Relaxed structures: amorphous SiO2/HfO2 with an oxide layer of 75% Pm and 25% Nb

Each slab has the added oxide between SiO2 below and HfO2 above. Learned potentials melted, quenched and relaxed it. DFT then relaxed only its middle, for up to 12 steps.

A slab (Hf24Nb2O110Pm6Si24), relaxed in r2SCAN:
166
Lattice="10.5 0 0 0 10.5 0 0 0 29" pbc="T T F"
O 2.104 0.169 5.118
O 1.002 2.716 5.055
O 2.278 7.878 5.077
O 9.487 4.816 5.173
O 1.642 5.239 5.184
O 3.65 2.209 5.32
O 10.461 9.365 5.38
Si 0.465 4.179 5.597
Si 2.14 1.703 5.67
Si 1.547 9.244 5.659
O 7.857 9.764 5.726
O 6.905 5.936 5.821
O 4.192 6.049 5.762
Si 2.596 6.413 5.782
O 9.032 7.354 5.763
O 5.622 3.816 5.919
Si 8.516 5.862 6.034
O 6.033 1.217 6.092
Si 9.152 8.893 6.191
Si 4.952 2.414 6.268
Si 5.515 5.344 6.435
Si 6.982 0.121 6.794
O 0.287 3.91 7.188
O 2.01 1.713 7.306
O 2.138 6.531 7.337
O 1.738 9.137 7.262
O 8.753 5.523 7.598
O 6.092 9.52 7.624
O 8.085 0.843 7.778
O 4.447 2.524 7.819
O 9.304 9.105 7.827
O 5.449 5.414 8.071
O 3.814 0.083 8.186
Si 2.284 7.912 8.159
Si 3.244 1.565 8.348
Si 9.769 4.477 8.288
O 3.886 8.082 8.408
Si 4.805 9.402 8.595
Si 8.874 10.337 8.826
O 9.016 3.273 9.001
O 0.194 5.42 9.21
O 1.461 7.725 9.548
Si 5.475 5.098 9.67
O 10.05 0.373 9.786
O 3.02 1.932 9.896
O 7.754 9.778 9.868
O 6.88 4.401 10.004
O 4.087 4.356 10.151
Si 0.392 6.67 10.18
O 5.193 9.416 10.181
Si 8.185 3.514 10.381
O 9.466 7.405 10.483
O 5.579 6.457 10.578
O 7.57 2.156 10.91
Si 3.093 3.277 10.875
Si 6.634 9.534 10.95
O 1.543 3.66 11.135
O 9.304 4.299 11.302
Si 10.436 0.319 11.414
O 1.508 0.16 11.641
O 0.843 6.038 11.6
O 7.238 8.103 11.69
Si 0.343 4.483 11.909
Si 9.001 8.014 11.904
Si 6.094 6.793 12.09
O 9.627 9.488 12.052
O 6.278 10.479 12.149
Pm 3.694 0.339 12.201
O 3.738 2.682 12.216
O 9.739 1.489 12.287
Hf 7.515 1.621 12.845
O 4.792 7.498 12.806
O 6.858 5.812 13.031
O 9.307 7.253 13.257
O 0.178 4.218 13.477
O 5.487 1.916 13.595
O 7.962 3.209 13.83
O 3.915 4.669 13.798
Si 4.297 3.044 14.044
O 3.057 9.87 14.067
Nb 3.776 6.533 14.165
O 2.064 7.063 14.244
O 2.873 2.142 14.408
O 8.231 0.64 14.484
Pm 10.132 2.092 14.547
Pm 8.736 5.277 14.515
Pm 0.292 8.434 14.712
O 0.87 0.185 15.413
Nb 2.754 0.583 15.494
O 4.91 3.184 15.596
Pm 6.442 1.346 15.839
O 4.469 6.874 15.792
O 9.733 7.014 15.937
O 9.496 3.655 15.962
O 4.512 0.02 16.11
O 2.751 1.282 17.401
O 8.083 1.482 17.524
O 8.428 5.402 17.749
O 5.846 5.468 17.73
O 0.433 8.95 17.707
O 0.154 1.809 17.844
Pm 4.391 3.733 17.799
O 0.444 5.256 17.843
O 8.435 8.847 17.775
O 5.756 8.899 17.832
O 5.494 1.684 17.949
Hf 9.614 3.676 17.932
Hf 4.666 7.131 17.882
Hf 9.628 7.062 17.947
Hf 9.479 0.062 18.154
O 3.211 8.598 18.162
Hf 4.328 10.431 18.239
O 3.22 5.841 18.385
Hf 1.629 1.769 19.259
O 2.747 3.404 19.266
O 8.134 3.476 19.341
Hf 7.071 5.312 19.32
Hf 1.618 8.936 19.325
Hf 6.951 1.809 19.355
Hf 1.656 5.154 19.391
Hf 7.082 8.795 19.37
O 2.836 0.129 19.647
O 8.223 7.076 19.575
O 8.166 0.09 19.675
O 0.628 7.095 19.704
O 0.304 0.035 19.782
O 5.624 0.008 19.846
O 0.314 3.538 19.811
O 5.676 3.605 19.786
O 5.613 7.098 19.769
O 1.53 1.815 21.471
O 6.777 1.811 21.459
O 1.534 5.312 21.477
O 6.78 5.318 21.461
O 1.531 8.808 21.47
O 6.779 8.809 21.465
O 4.251 1.803 21.659
O 9.506 1.813 21.66
O 4.256 5.306 21.668
O 9.507 5.31 21.665
O 4.254 8.804 21.665
O 9.505 8.811 21.659
Hf 5.368 0.056 21.948
Hf 5.367 3.555 21.942
Hf 0.122 0.06 21.95
Hf 0.124 3.562 21.959
Hf 0.125 7.061 21.956
Hf 5.373 7.056 21.953
Hf 8.034 1.81 23.044
Hf 8.034 5.31 23.047
Hf 8.037 8.81 23.047
Hf 2.787 1.803 23.055
Hf 2.789 5.303 23.061
Hf 2.786 8.802 23.056
O 1.495 0.06 23.422
O 6.742 0.066 23.417
O 1.495 3.555 23.434
O 6.742 3.562 23.41
O 1.494 7.062 23.433
O 6.744 7.061 23.426
O 3.938 0.052 23.481
O 9.184 0.06 23.473
O 3.938 3.55 23.478
O 9.182 3.559 23.48
O 3.938 7.052 23.483
O 9.184 7.062 23.474

A slab (Hf24Nb2O110Pm6Si24), relaxed in r2SCAN:
166
Lattice="10.5 0 0 0 10.5 0 0 0 30" pbc="T T F"
O 3.56 4.599 5.437
O 1.228 3.155 5.64
O 6.222 5.467 5.691
O 5.62 2.829 5.763
O 1.014 5.761 5.79
O 0.452 0.403 6.034
O 6.392 0.08 6.148
Si 5.069 4.354 6.083
Si 2.032 4.522 6.089
O 8.871 6.285 6.105
O 6.923 8.059 6.212
O 0.21 8.219 6.295
Si 7.275 6.494 6.446
Si 0.953 1.858 6.601
Si 10.4 6.647 6.591
Si 6.131 1.59 6.715
Si 7.186 9.444 7.027
Si 10.399 9.663 6.967
O 8.786 9.761 7.137
O 2.431 1.623 7.21
O 7.603 1.926 7.274
O 10.278 2.245 7.655
O 4.848 4.446 7.69
O 2.263 4.556 7.701
O 5.017 1.381 7.868
O 8.531 4.134 8.03
O 7.056 6.276 8.037
Si 8.781 2.547 8.162
O 0.083 6.417 8.201
Si 3.51 1.493 8.402
O 0.661 9.747 8.413
O 6.623 9.384 8.562
Si 3.548 4.322 8.659
Si 7.683 5.137 8.968
O 3.064 0.186 9.212
O 3.448 2.837 9.307
O 8.75 1.831 9.614
Si 1.608 10.16 9.631
O 3.794 5.464 9.75
Si 10.163 6.542 9.778
O 6.41 4.758 9.902
O 8.768 5.753 9.991
O 5.543 7.39 10.143
Si 6.346 8.843 10.118
O 0.795 0.884 10.316
Si 5.245 5.825 10.401
O 9.984 8.041 10.424
O 1.98 8.945 10.614
Si 9.8 1.333 10.738
O 0.774 5.784 10.683
O 7.695 8.489 10.932
O 5.605 9.972 11.002
O 9.158 0.048 11.518
O 10.057 2.679 11.601
Si 9.162 8.862 11.631
O 5.037 5.363 11.935
Si 1.765 8.66 12.182
Si 1.071 5.857 12.283
O 2.148 7.112 12.475
O 1.545 4.288 12.644
O 0.206 8.989 12.595
Si 0.483 3.082 12.87
Pm 5.827 0.463 12.953
O 2.632 9.794 12.997
O 8.349 8.874 13.181
O 1.159 1.631 13.289
O 10.355 6.178 13.259
O 7.834 1.451 13.384
Si 5.55 5.594 13.43
O 6.626 6.802 13.36
Si 2.372 0.653 13.902
O 3.778 1.425 13.973
O 9.914 3.493 14.023
O 6.179 4.155 14.015
Si 7.262 8.054 14.159
Pm 9.758 10.488 14.241
O 4.27 6.045 14.315
Hf 8.026 3.08 14.505
O 6.148 9.223 14.515
O 1.578 0.13 15.221
O 5.965 1.298 15.394
Pm 10.208 6.015 15.483
O 7.86 7.416 15.532
Pm 4.627 3.2 15.614
O 1.934 7.027 15.674
O 8.896 1.735 15.818
O 8.296 4.641 15.759
O 10.035 8.742 15.853
Nb 3.734 6.79 16.073
O 4.09 8.624 16.197
O 2.742 4.138 16.306
Hf 5.583 10.204 16.374
O 5.156 5.502 16.558
Pm 1.625 9.046 16.866
O 7.547 10.048 16.89
Hf 7.067 5.452 17.122
O 6.409 3.365 17.206
Hf 8.646 8.362 17.345
O 4.132 0.715 17.491
Nb 8.589 1.302 17.586
O 0.761 5.481 17.582
O 8.907 6.341 17.719
O 6.675 7.446 17.852
O 10.015 0.224 18.017
Hf 2.276 4.272 18.136
O 3.237 6.816 18.07
O 1.642 2.377 18.41
O 0.018 8.126 18.42
O 9.11 2.879 18.482
O 6.851 1.262 18.587
O 4.054 3.333 18.886
Hf 5.989 3.17 19.104
O 2.543 9.629 19.138
Hf 3.215 1.149 19.186
O 6.742 5.036 19.155
Hf 10.392 6.195 19.244
O 8.094 9.019 19.47
O 5.386 9.019 19.749
Hf 6.777 7.162 19.796
Hf 3.408 7.827 19.808
Hf 0.04 2.557 19.868
O 0.742 4.37 19.876
Pm 10.427 9.601 20.139
Hf 6.748 10.412 20.085
O 5.039 1.282 20.327
O 1.575 6.979 20.336
O 8.769 1.022 20.449
O 8.672 6.538 20.416
O 4.941 6.602 20.445
O 1.363 1.08 20.461
O 3.319 7.979 22.049
O 6.812 7.982 22.049
O 3.303 2.73 22.056
O 6.806 2.733 22.053
O 10.297 2.736 22.057
O 10.305 7.984 22.056
O 3.308 0.204 22.245
O 6.812 0.207 22.244
O 10.31 0.206 22.247
O 3.311 5.452 22.249
O 6.811 5.454 22.251
O 10.311 5.457 22.259
Hf 1.559 1.319 22.538
Hf 5.059 1.321 22.534
Hf 8.559 1.325 22.536
Hf 1.564 6.567 22.539
Hf 5.063 6.57 22.535
Hf 8.56 6.573 22.541
Hf 3.309 3.983 23.641
Hf 6.808 3.984 23.641
Hf 10.307 3.984 23.646
Hf 3.313 9.232 23.634
Hf 6.812 9.235 23.633
Hf 10.311 9.236 23.639
O 1.553 2.688 24.012
O 5.058 2.69 24.008
O 8.552 2.691 24.014
O 1.568 7.938 24.006
O 5.067 7.94 24.007
O 8.557 7.942 24.013
O 1.563 5.13 24.071
O 5.057 5.133 24.067
O 8.558 5.134 24.071
O 1.561 10.379 24.064
O 5.061 10.383 24.059
O 8.563 10.385 24.061

A slab (Hf24Nb2O110Pm6Si24), relaxed in r2SCAN:
166
Lattice="10.5 0 0 0 10.5 0 0 0 30" pbc="T T F"
O 8.038 7.598 5.463
O 1.297 8.131 5.549
O 9.515 9.741 5.486
O 1.598 0.231 5.713
O 1.614 5.299 5.666
O 8.597 4.931 5.849
O 6.602 9.758 5.942
O 2.584 2.646 5.963
Si 0.568 9.525 6.046
Si 8.099 9.102 6.093
O 4.185 0.449 6.424
Si 8.619 6.443 6.427
Si 1.216 6.733 6.39
Si 2.69 1.112 6.546
O 0.085 3.268 6.461
Si 1.607 3.85 6.471
O 10.165 6.702 6.829
Si 9.147 3.828 6.925
O 7.977 2.748 7.09
Si 5.559 10.349 7.082
O 2.138 6.81 7.725
O 8.351 9.051 7.705
O 0.426 9.484 7.673
O 6.371 1.012 7.829
O 7.773 6.522 7.8
O 2.039 4.202 7.989
O 2.243 1.185 8.115
O 9.152 0.88 8.29
Si 7.746 1.691 8.286
O 5.19 9.317 8.314
O 9.245 4.48 8.433
Si 9.56 9.828 8.46
Si 2.451 5.575 8.737
Si 8.066 5.465 8.98
O 4.051 5.562 8.983
O 6.657 4.666 9.06
Si 2.264 0.867 9.668
O 7.535 2.283 9.743
Si 4.486 9.599 9.773
O 2.871 9.85 9.758
Si 5.251 4.815 9.871
O 9.599 9.577 10.085
O 0.753 1.072 10.206
O 1.709 5.663 10.152
O 8.561 5.983 10.43
O 5.159 0.368 10.537
O 3.161 1.821 10.547
O 5.01 3.351 10.487
O 4.62 8.212 10.568
Si 10.152 0.3 11.083
O 5.524 5.808 11.146
Si 4.749 1.87 11.206
Si 7.715 2.264 11.332
O 8.98 1.281 11.622
Si 1.404 5.261 11.678
Si 5.064 7.234 11.735
O 10.43 4.633 11.775
Si 8.877 5.122 11.808
O 8.008 3.766 11.869
O 6.362 1.826 12.09
O 2.53 4.307 12.334
O 0.364 10.119 12.348
O 1.306 6.725 12.454
O 6.287 7.868 12.557
O 4.013 2.038 12.736
O 3.918 6.947 12.837
O 8.528 6.09 13.032
Pm 9.688 8.211 13.064
Si 3.409 3.418 13.415
Si 2.491 7.212 13.539
O 7.973 9.56 13.604
Pm 2.182 0.426 13.704
O 2.203 8.713 13.917
Si 6.521 8.854 13.859
O 4.575 4.26 14.145
O 5.437 9.998 14.164
O 2.51 2.786 14.601
Pm 6.511 5.467 14.568
Pm 6.816 1.198 14.844
O 2.272 6.151 14.751
O 10.036 7.416 15.112
O 6.721 7.778 15.069
O 0.672 0.558 15.207
O 10.255 4.449 15.228
O 7.618 3.37 15.262
Nb 0.575 5.966 15.766
O 8.29 0.084 16.239
Pm 3.507 4.045 16.372
O 5.232 2.027 16.518
O 5.074 5.59 16.581
O 7.592 5.704 16.552
Hf 8.78 4.041 16.686
Pm 8.299 7.991 16.727
Hf 10.152 0.446 16.773
O 1.873 5.514 17.141
O 10.364 8.981 17.289
O 9.99 2.452 17.415
O 9.948 5.867 17.407
Hf 6.114 5.487 18.215
O 3.69 0.612 18.339
Nb 5.152 1.73 18.361
O 4.782 3.731 18.538
O 7.521 3.945 18.451
O 7.076 7.282 18.622
O 0.93 0.448 18.703
O 6.655 0.694 18.718
O 2.074 3.748 18.856
O 1.972 7.506 18.899
Hf 0.897 5.674 18.96
Hf 0.452 8.921 19.195
Hf 0.496 2.374 19.289
O 10.101 4.244 19.723
O 9.061 9.461 19.665
O 4.498 5.877 19.819
O 10.016 7.114 19.776
O 9.293 1.847 20.17
Hf 3.063 0.353 20.295
Hf 7.805 0.418 20.342
O 4.282 2.056 20.323
Hf 3.48 3.969 20.261
Hf 8.102 7.545 20.32
O 4.185 9.196 20.304
Hf 8.239 3.746 20.363
Hf 3.327 7.455 20.382
O 7.348 5.609 20.749
O 1.749 2.053 20.849
O 2.022 5.609 20.783
O 1.667 9.277 20.836
O 6.948 2.261 20.892
O 6.963 9.13 20.924
O 3.011 0.408 22.477
O 8.261 0.407 22.481
O 3.009 3.908 22.479
O 8.261 3.907 22.483
O 3.011 7.407 22.476
O 8.263 7.406 22.481
O 0.482 0.407 22.669
O 5.733 0.408 22.674
O 0.481 3.908 22.674
O 5.731 3.905 22.673
O 0.482 7.408 22.673
O 5.735 7.406 22.672
Hf 1.597 2.159 22.96
Hf 6.849 2.158 22.966
Hf 1.596 5.659 22.96
Hf 6.848 5.655 22.964
Hf 1.598 9.157 22.958
Hf 6.849 9.157 22.963
Hf 4.261 0.406 24.063
Hf 9.514 0.406 24.064
Hf 4.26 3.905 24.064
Hf 9.511 3.907 24.067
Hf 4.261 7.406 24.06
Hf 9.512 7.407 24.066
O 2.966 2.159 24.435
O 8.217 2.159 24.441
O 2.965 5.662 24.434
O 8.216 5.659 24.439
O 2.967 9.16 24.433
O 8.217 9.16 24.438
O 0.159 2.155 24.487
O 5.408 2.156 24.49
O 0.158 5.658 24.488
O 5.406 5.655 24.486
O 0.16 9.157 24.486
O 5.408 9.155 24.486

A slab (Hf24Nb2O110Pm6Si24), relaxed in r2SCAN:
166
Lattice="10.5 0 0 0 10.5 0 0 0 30" pbc="T T F"
O 3.55 8.438 5.417
O 6.117 7.909 5.479
O 8.722 7.001 5.65
O 0.806 8.001 5.612
O 2.307 5.9 5.858
Si 2.321 7.546 6.039
O 5.354 0.035 6.076
O 6.654 5.325 6.119
Si 4.986 8.916 6.104
Si 7.18 6.887 6.209
O 6.625 2.439 6.481
Si 10.06 7.42 6.516
O 7.717 10.283 6.945
Si 6.469 0.862 7.001
O 0.992 3.598 7.052
Si 6.401 3.985 7.062
Si 1.484 5.181 7.107
O 0.138 6.085 7.276
O 4.889 4.062 7.631
O 9.618 8.591 7.567
O 7.299 7.582 7.695
O 2.421 7.739 7.654
O 4.834 8.659 7.71
Si 8.091 9.01 7.932
O 7.447 4.266 8.261
O 2.571 5.163 8.333
Si 1.266 2.675 8.387
O 0.709 1.144 8.499
Si 3.432 8.661 8.504
O 2.777 10.134 8.497
O 6.251 1.048 8.626
O 2.889 2.609 8.578
Si 3.678 4.028 8.698
O 7.701 9.419 9.425
Si 1.613 0.204 9.499
O 0.629 3.546 9.592
Si 7.454 4.679 9.832
Si 6.904 0.243 9.912
O 3.731 8.201 9.984
O 8.996 5.088 10.144
O 4.278 4.163 10.17
O 0.698 9.519 10.182
O 6.288 5.753 10.265
O 8.066 1.043 10.671
Si 10.213 4.162 10.739
O 2.218 1.031 10.756
O 7.115 3.399 10.771
O 5.734 10.332 10.956
Si 5.007 5.197 11.165
Si 3.502 7.751 11.48
Si 8.079 2.364 11.612
O 9.593 2.94 11.589
O 3.748 6.188 11.58
Si 0.592 8.806 11.632
O 0.585 5.146 11.703
O 10.045 7.566 11.697
O 2.071 8.22 12.02
Si 2.845 1.436 12.211
O 3.712 2.736 12.362
O 4.708 8.335 12.432
Si 5.19 9.931 12.43
Si 10.285 6.224 12.606
O 3.79 0.18 12.679
O 5.534 4.91 12.652
O 0.176 9.774 12.868
O 7.48 2.115 13.045
O 8.987 5.411 13.152
O 1.63 1.44 13.307
O 6.181 10.127 13.643
Pm 5.516 2.859 13.689
O 0.615 6.756 13.92
Si 0.749 0.307 14.017
O 7.378 7.146 14.101
Pm 5.094 6.612 14.276
Si 8.038 5.715 14.446
O 10.061 0.88 14.9
O 6.896 4.685 14.951
Pm 7.69 9.258 15.016
O 1.757 9.854 14.993
O 2.976 7.259 15.3
Nb 1.08 8.018 15.261
O 4.293 4.967 15.659
O 9.135 5.905 15.69
O 9.947 8.744 15.694
O 4.893 2.09 15.756
O 5.953 8.032 16.085
O 9.103 3.232 16.623
Hf 2.912 5.783 16.79
O 7.627 0.021 16.935
Pm 5.747 3.756 17.045
O 1.271 4.344 17.016
Nb 9.873 4.756 16.955
O 1.167 7.142 17.046
Pm 3.982 0.559 17.055
Pm 9.754 0.747 17.082
O 6.795 5.76 17.975
Hf 5.961 7.684 17.98
O 3.923 6.969 18.118
O 3.71 4.447 18.211
O 5.556 1.771 18.386
O 5.225 9.574 18.39
O 3.084 1.922 18.661
O 8.202 1.943 18.729
O 0.357 2.033 18.705
O 9.369 5.338 18.701
O 10.452 9.297 18.661
O 2.751 9.468 18.691
Hf 6.978 0.333 18.888
Hf 1.587 7.946 18.923
Hf 1.848 3.452 18.958
O 7.567 8.744 18.96
O 1.729 5.697 19.35
Hf 7.119 5.444 19.911
O 5.595 4.115 20.038
Hf 3.937 5.65 19.962
O 5.643 6.853 20.069
Hf 9.215 8.831 20.129
Hf 4.505 2.123 20.171
Hf 9.477 2.257 20.18
Hf 4.152 9.394 20.213
O 5.671 0.394 20.532
O 0.477 3.713 20.517
Hf 10.345 5.613 20.459
O 0.347 7.569 20.488
O 8.59 0.274 20.593
O 3.084 7.545 20.623
O 3.111 3.744 20.67
O 8.367 3.953 20.729
O 8.395 6.948 20.701
O 3.139 0.463 20.794
O 4.295 9.075 22.347
O 4.292 2.086 22.353
O 9.541 2.083 22.352
O 4.293 5.575 22.352
O 9.541 5.58 22.351
O 9.547 9.078 22.351
O 1.762 2.078 22.542
O 7.012 2.08 22.546
O 1.763 5.577 22.543
O 7.013 5.578 22.548
O 7.018 9.077 22.54
O 1.767 9.079 22.55
Hf 2.879 0.33 22.832
Hf 8.13 0.33 22.828
Hf 2.882 3.829 22.834
Hf 8.131 3.829 22.834
Hf 2.882 7.327 22.83
Hf 8.133 7.327 22.834
Hf 0.293 2.079 23.937
Hf 5.544 2.078 23.939
Hf 0.295 5.578 23.937
Hf 5.544 5.576 23.94
Hf 0.294 9.077 23.939
Hf 5.547 9.076 23.932
O 4.247 0.331 24.303
O 9.495 0.332 24.305
O 4.248 3.835 24.312
O 9.499 3.835 24.31
O 4.251 7.329 24.302
O 9.501 7.33 24.309
O 1.438 0.33 24.361
O 6.689 0.325 24.353
O 1.442 3.826 24.36
O 6.692 3.825 24.364
O 1.444 7.326 24.36
O 6.694 7.33 24.36

A slab (Hf24Nb2O110Pm6Si24), relaxed in r2SCAN:
166
Lattice="10.5 0 0 0 10.5 0 0 0 29" pbc="T T F"
O 10.174 3.996 5.032
O 0.719 6.55 5.1
O 10.313 9.225 5.193
O 7.575 3.194 5.334
O 9.475 1.37 5.424
O 2.319 4.42 5.411
O 6.128 1.006 5.51
Si 9.132 2.937 5.741
O 4.923 3.544 5.685
Si 0.816 5 5.665
Si 0.765 8.012 5.804
O 2.261 8.677 5.864
Si 6.217 2.586 6.011
O 4.152 6.164 5.953
Si 10.264 0.127 6.077
O 5.412 8.695 6.087
Si 3.755 4.588 6.184
O 3.888 0.28 6.263
O 1.303 0.606 6.293
Si 5.433 10.312 6.404
Si 2.505 10.096 6.666
Si 4.936 7.294 6.829
O 9.269 3.171 7.345
O 0.504 5.069 7.263
O 6.242 6.45 7.277
O 0.287 7.834 7.348
O 9.679 10.195 7.54
O 6.409 2.52 7.637
O 3.454 4.271 7.747
O 8.171 8.088 7.698
O 6.099 10.469 7.887
Si 9.75 4.507 8.13
O 4.032 7.667 8.134
Si 9.619 8.668 8.098
O 8.523 5.543 8.256
Si 7.463 6.754 8.269
O 2.544 9.824 8.258
Si 6.594 1.3 8.698
O 8.06 0.777 9.231
Si 3.454 4.551 9.368
O 3.451 1.278 9.6
O 6.424 6.895 9.552
Si 4.759 7.385 9.636
Si 2.35 0.093 9.662
O 10.02 4.173 9.671
O 9.636 9.015 9.685
O 0.946 0.854 9.937
O 2.05 4.089 9.95
O 3.955 5.985 9.901
O 5.952 1.53 10.147
O 4.59 3.59 10.081
Si 8.681 10.227 10.306
Si 4.453 2.044 10.603
O 4.819 8.538 10.695
Si 0.683 4.203 10.843
Pm 6.878 4.71 10.906
O 2.472 9.546 10.901
O 7.566 9.299 11.092
O 8.249 6.492 11.256
O 9.386 0.62 11.443
Si 0.389 1.237 11.437
O 0.463 2.812 11.662
O 0.685 5.463 11.773
Si 7.928 7.869 11.934
O 4.364 1.601 12.098
O 5.474 5.505 12.288
Pm 5.481 10.104 12.354
O 7.779 3.638 12.525
Si 2.127 9.626 12.496
O 1.222 0.478 12.6
O 6.657 7.864 13.015
O 9.124 8.289 12.962
O 1.517 8.353 13.232
O 3.499 9.721 13.42
Pm 0.204 6.433 13.695
Hf 5.631 6.259 14.004
Si 7.963 3.993 14.062
O 6.568 10.23 14.429
O 9.1 5.038 14.503
Hf 8.068 8.788 14.641
O 6.672 4.757 14.776
O 3.837 6.682 14.803
O 8.171 2.606 14.911
O 1.471 4.664 14.955
Hf 2.804 8.728 15.162
O 8.867 10.415 15.412
O 6.646 7.463 15.542
O 4.129 4.054 15.577
O 1.575 7.209 15.741
O 9.295 7.637 15.678
Nb 7.373 1.148 15.755
Nb 2.813 5.442 15.763
O 2.822 1.65 15.892
O 5.573 1.802 15.874
O 1.292 9.643 15.967
Si 4.137 2.519 16.264
O 4.06 8.991 16.659
Pm 0.795 1.272 16.842
Pm 8.217 5.5 16.791
Hf 0.259 8.112 17.033
Hf 5.747 8.014 17.238
O 7.967 1.279 17.515
O 9.314 3.56 17.617
O 2.358 5.437 17.628
O 10.187 6.232 17.626
O 4.236 2.79 17.855
O 9.967 9.827 17.92
O 4.723 6.574 18.161
O 6.382 9.588 18.226
O 1.43 2.948 18.331
O 7.234 7.023 18.306
O 1.899 0.298 18.589
Hf 0.307 4.627 18.631
O 6.878 4.391 18.752
O 1.435 8.059 18.853
Pm 4.126 10.319 18.904
Hf 8.151 2.906 19.285
Hf 8.027 10.306 19.29
Hf 3.083 3.288 19.412
Hf 2.874 6.638 19.393
Hf 6.148 5.969 19.58
Hf 0.563 9.841 19.662
O 6.956 1.364 19.809
O 9.604 1.154 19.863
O 9.352 4.531 19.985
O 1.739 5 19.967
O 4.308 4.972 19.972
O 4.066 8.257 19.972
O 9.329 8.74 20.017
O 3.92 1.587 20.08
O 2.74 3.124 21.587
O 7.99 3.126 21.592
O 2.731 6.609 21.59
O 7.981 6.61 21.592
O 2.738 10.113 21.589
O 7.99 10.113 21.59
O 0.014 3.115 21.782
O 5.265 3.119 21.785
O 0.008 6.612 21.787
O 5.257 6.618 21.791
O 0.014 10.11 21.779
O 5.26 10.114 21.786
Hf 4.149 1.368 22.074
Hf 9.401 1.362 22.072
Hf 4.144 4.866 22.077
Hf 9.391 4.862 22.078
Hf 4.144 8.365 22.078
Hf 9.396 8.361 22.075
Hf 1.481 3.115 23.17
Hf 6.732 3.118 23.175
Hf 1.476 6.61 23.174
Hf 6.728 6.615 23.178
Hf 1.48 10.11 23.17
Hf 6.73 10.115 23.172
O 2.772 1.367 23.538
O 8.024 1.367 23.539
O 2.768 4.864 23.548
O 2.768 8.363 23.545
O 8.02 8.363 23.543
O 0.333 1.36 23.597
O 5.584 1.366 23.6
O 0.326 4.862 23.604
O 5.577 4.866 23.606
O 8.018 4.866 23.553
O 0.329 8.363 23.602
O 5.579 8.37 23.608
